Relaxed structures: R-3c Ga2O3(0001) on R-3m Bi2GeTe4(0001)

3 cells of Ga2O3(0001) on 4 of Bi2GeTe4(0001), with [01-10] along [1-210]; the film is strained by +0.4% and +0.4% in the plane and −0.2% along its normal. The learned potential PET-MAD placed the film on the substrate, for up to three pairs of terminations. DFT then relaxed up to 6 Å on each side of the interface, with the rest of the substrate held and the rest of the film rigid, and the same atoms of each slab alone.

The strained slab of R-3c Ga2O3(0001) alone (48 Ga and 72 O atoms), relaxed in r2SCAN+rVV10:
120
Lattice="8.6652 0 0 -4.3326 7.5043 0 0 0 30.24" pbc="T T F"
Ga 2.092 0.984 7.215
Ga 6.424 3.485 7.215
Ga 2.092 5.987 7.216
O 6.486 1.714 7.299
O 0.527 1.816 7.3
O 3.595 1.923 7.3
O 2.154 4.216 7.3
O 4.859 4.317 7.299
O -0.738 4.425 7.3
O -2.179 6.717 7.3
O 0.527 6.819 7.3
O 3.595 6.926 7.3
Ga 4.98 0.984 8.177
Ga 0.648 3.486 8.176
Ga 4.98 5.986 8.177
Ga 7.868 0.984 8.533
Ga 3.536 3.485 8.533
Ga -0.796 5.987 8.533
O 0.645 0.032 9.526
O 3.641 0.208 9.527
O 6.322 0.212 9.527
O 4.978 2.533 9.528
O -0.692 2.709 9.527
O 1.989 2.713 9.526
O 0.645 5.034 9.527
O -2.342 5.215 9.527
O 3.64 5.211 9.527
Ga 2.092 0.984 10.392
Ga 6.425 3.486 10.392
Ga 2.092 5.987 10.392
Ga 4.98 0.985 10.942
Ga 0.648 3.486 10.942
Ga 4.98 5.988 10.942
O 3.413 1.739 11.775
O 0.777 1.751 11.774
O 6.418 1.965 11.774
O -0.919 4.24 11.774
O 5.11 4.253 11.774
O 2.085 4.466 11.774
O 3.413 6.742 11.775
O 0.777 6.754 11.775
O -2.248 6.967 11.774
Ga 7.869 0.985 12.59
Ga 3.536 3.486 12.59
Ga -0.797 5.987 12.59
Ga 2.091 0.985 13.179
Ga 6.424 3.487 13.179
Ga 2.091 5.988 13.179
O 3.534 0.002 14.002
O 0.518 0.226 14.002
O 6.553 0.226 14.001
O -0.798 2.503 14.002
O 2.221 2.727 14.001
O 4.851 2.727 14.002
O 3.534 5.005 14.002
O -2.112 5.229 14.001
O 0.518 5.229 14.002
Ga 4.98 0.985 14.823
Ga 0.647 3.486 14.823
Ga 4.98 5.987 14.823
Ga 7.868 0.984 15.413
Ga 3.535 3.485 15.413
Ga -0.797 5.987 15.413
O 3.664 1.744 16.233
O 6.296 1.744 16.235
O 0.647 1.967 16.234
O -0.668 4.245 16.233
O 1.963 4.245 16.235
O 4.979 4.468 16.234
O -2.37 6.746 16.235
O 3.664 6.747 16.233
O 0.647 6.97 16.234
Ga 2.092 0.985 17.056
Ga 6.424 3.486 17.056
Ga 2.092 5.987 17.056
Ga 4.98 0.985 17.645
Ga 0.647 3.487 17.645
Ga 4.98 5.988 17.645
O 6.423 0.002 18.468
O 0.777 0.226 18.467
O 3.407 0.226 18.468
O 2.09 2.503 18.468
O -0.926 2.727 18.468
O 5.109 2.727 18.467
O -2.242 5.005 18.468
O 0.776 5.229 18.467
O 3.407 5.229 18.468
Ga 7.867 0.984 19.294
Ga 3.534 3.486 19.294
Ga -0.798 5.987 19.294
Ga 2.091 0.984 19.86
Ga 6.423 3.485 19.86
Ga 2.09 5.987 19.86
O 0.539 1.762 20.715
O 6.527 1.752 20.713
O 3.54 1.94 20.713
O 2.194 4.254 20.713
O 4.872 4.263 20.715
O -0.792 4.442 20.713
O -2.138 6.755 20.713
O 0.539 6.764 20.715
O 3.54 6.943 20.713
Ga 4.98 0.984 21.708
Ga 0.648 3.486 21.708
Ga 4.98 5.987 21.708
Ga 7.87 0.984 22.064
Ga 3.537 3.486 22.064
Ga -0.796 5.987 22.064
O 0.591 0.046 22.945
O 3.656 0.153 22.944
O 6.363 0.254 22.946
O 4.924 2.547 22.945
O -0.677 2.654 22.944
O 2.031 2.755 22.946
O 0.591 5.048 22.945
O 3.656 5.156 22.944
O -2.302 5.257 22.946
Ga 2.092 0.985 23.072
Ga 6.424 3.487 23.072
Ga 2.092 5.988 23.072
